Relaxed structures: NbCu2

In NbCu2, every Cu atom was replaced by Ag or Ir. Each began in the structure of NbCu2, and the atoms and the lattice relaxed within its symmetry.

NbCu2 (P6/mmm), relaxed in PBEsol (our DFT code):
{"group": "P6/mmm", "cell": {"a": 4.234, "c": 2.571}, "sites": [["Cu", "2d", "1/3", "2/3", 0.5], ["Nb", "1a", 0, 0, 0]]}

NbCu2 (P6/mmm), relaxed in LDA (Quantum ESPRESSO):
{"group": "P6/mmm", "cell": {"a": 4.186, "c": 2.547}, "sites": [["Cu", "2d", "1/3", "2/3", 0.5], ["Nb", "1a", 0, 0, 0]]}

NbCu2 (P6/mmm), relaxed in OFR2 (VASP):
{"group": "P6/mmm", "cell": {"a": 4.24, "c": 2.569}, "sites": [["Cu", "2d", "1/3", "2/3", 0.5], ["Nb", "1a", 0, 0, 0]]}

NbCu2 (P6/mmm), relaxed in TPSS (VASP):
{"group": "P6/mmm", "cell": {"a": 4.255, "c": 2.591}, "sites": [["Cu", "2d", "1/3", "2/3", 0.5], ["Nb", "1a", 0, 0, 0]]}

NbCu2 (P6/mmm), relaxed in HSE06 (our DFT code):
{"group": "P6/mmm", "cell": {"a": 4.298, "c": 2.555}, "sites": [["Cu", "2d", "1/3", "2/3", 0.5], ["Nb", "1a", 0, 0, 0]]}

NbCu2 (P6/mmm), relaxed in BLYP (SIESTA):
{"group": "P6/mmm", "cell": {"a": 4.336, "c": 2.622}, "sites": [["Cu", "2d", "1/3", "2/3", 0.5], ["Nb", "1a", 0, 0, 0]]}

NbAg2 (P6/mmm), relaxed in PBEsol (our DFT code):
{"group": "P6/mmm", "cell": {"a": 4.637, "c": 2.684}, "sites": [["Ag", "2d", "1/3", "2/3", 0.5], ["Nb", "1a", 0, 0, 0]]}

NbAg2 (P6/mmm), relaxed in LDA (Quantum ESPRESSO):
{"group": "P6/mmm", "cell": {"a": 4.591, "c": 2.663}, "sites": [["Ag", "2d", "1/3", "2/3", 0.5], ["Nb", "1a", 0, 0, 0]]}

NbAg2 (P6/mmm), relaxed in OFR2 (VASP):
{"group": "P6/mmm", "cell": {"a": 4.647, "c": 2.682}, "sites": [["Ag", "2d", "1/3", "2/3", 0.5], ["Nb", "1a", 0, 0, 0]]}

NbAg2 (P6/mmm), relaxed in TPSS (VASP):
{"group": "P6/mmm", "cell": {"a": 4.668, "c": 2.707}, "sites": [["Ag", "2d", "1/3", "2/3", 0.5], ["Nb", "1a", 0, 0, 0]]}

NbAg2 (P6/mmm), relaxed in HSE06 (our DFT code):
{"group": "P6/mmm", "cell": {"a": 4.697, "c": 2.691}, "sites": [["Ag", "2d", "1/3", "2/3", 0.5], ["Nb", "1a", 0, 0, 0]]}

NbAg2 (P6/mmm), relaxed in BLYP (SIESTA):
{"group": "P6/mmm", "cell": {"a": 4.811, "c": 2.753}, "sites": [["Ag", "2d", "1/3", "2/3", 0.5], ["Nb", "1a", 0, 0, 0]]}

NbIr2 (P6/mmm), unstable to distortion according to a learned potential, relaxed in PBEsol (our DFT code):
{"group": "P6/mmm", "cell": {"a": 4.371, "c": 2.774}, "sites": [["Ir", "2d", "1/3", "2/3", 0.5], ["Nb", "1a", 0, 0, 0]]}

NbIr2 (P6/mmm), unstable to distortion according to a learned potential, relaxed in LDA (Quantum ESPRESSO):
{"group": "P6/mmm", "cell": {"a": 4.349, "c": 2.755}, "sites": [["Ir", "2d", "1/3", "2/3", 0.5], ["Nb", "1a", 0, 0, 0]]}

NbIr2 (P6/mmm), unstable to distortion according to a learned potential, relaxed in OFR2 (VASP):
{"group": "P6/mmm", "cell": {"a": 4.38, "c": 2.78}, "sites": [["Ir", "2d", "1/3", "2/3", 0.5], ["Nb", "1a", 0, 0, 0]]}

NbIr2 (P6/mmm), unstable to distortion according to a learned potential, relaxed in TPSS (VASP):
{"group": "P6/mmm", "cell": {"a": 4.398, "c": 2.792}, "sites": [["Ir", "2d", "1/3", "2/3", 0.5], ["Nb", "1a", 0, 0, 0]]}

NbIr2 (P6/mmm), unstable to distortion according to a learned potential, relaxed in HSE06 (our DFT code):
{"group": "P6/mmm", "cell": {"a": 4.357, "c": 2.806}, "sites": [["Ir", "2d", "1/3", "2/3", 0.5], ["Nb", "1a", 0, 0, 0]]}

NbIr2 (P6/mmm), unstable to distortion according to a learned potential, relaxed in BLYP (SIESTA):
{"group": "P6/mmm", "cell": {"a": 4.468, "c": 2.84}, "sites": [["Ir", "2d", "1/3", "2/3", 0.5], ["Nb", "1a", 0, 0, 0]]}

NbAg2 (P6/mmm), held on the lattice of NbCu2, relaxed in r2SCAN (our DFT code):
{"group": "P6/mmm", "cell": {"a": 4.264, "c": 2.579}, "sites": [["Ag", "2d", "1/3", "2/3", 0.5], ["Nb", "1a", 0, 0, 0]]}

NbAg2 (P6/mmm), held on the lattice of NbCu2, relaxed in PBEsol (our DFT code):
{"group": "P6/mmm", "cell": {"a": 4.234, "c": 2.571}, "sites": [["Ag", "2d", "1/3", "2/3", 0.5], ["Nb", "1a", 0, 0, 0]]}

NbAg2 (P6/mmm), held on the lattice of NbCu2, relaxed in LDA (Quantum ESPRESSO):
{"group": "P6/mmm", "cell": {"a": 4.186, "c": 2.547}, "sites": [["Ag", "2d", "1/3", "2/3", 0.5], ["Nb", "1a", 0, 0, 0]]}

NbAg2 (P6/mmm), held on the lattice of NbCu2, relaxed in OFR2 (VASP):
{"group": "P6/mmm", "cell": {"a": 4.24, "c": 2.569}, "sites": [["Ag", "2d", "1/3", "2/3", 0.5], ["Nb", "1a", 0, 0, 0]]}

NbAg2 (P6/mmm), held on the lattice of NbCu2, relaxed in TPSS (VASP):
{"group": "P6/mmm", "cell": {"a": 4.255, "c": 2.591}, "sites": [["Ag", "2d", "1/3", "2/3", 0.5], ["Nb", "1a", 0, 0, 0]]}

NbAg2 (P6/mmm), held on the lattice of NbCu2, relaxed in HSE06 (our DFT code):
{"group": "P6/mmm", "cell": {"a": 4.297, "c": 2.555}, "sites": [["Ag", "2d", "1/3", "2/3", 0.5], ["Nb", "1a", 0, 0, 0]]}

NbAg2 (P6/mmm), held on the lattice of NbCu2, relaxed in BLYP (SIESTA):
{"group": "P6/mmm", "cell": {"a": 4.336, "c": 2.622}, "sites": [["Ag", "2d", "1/3", "2/3", 0.5], ["Nb", "1a", 0, 0, 0]]}
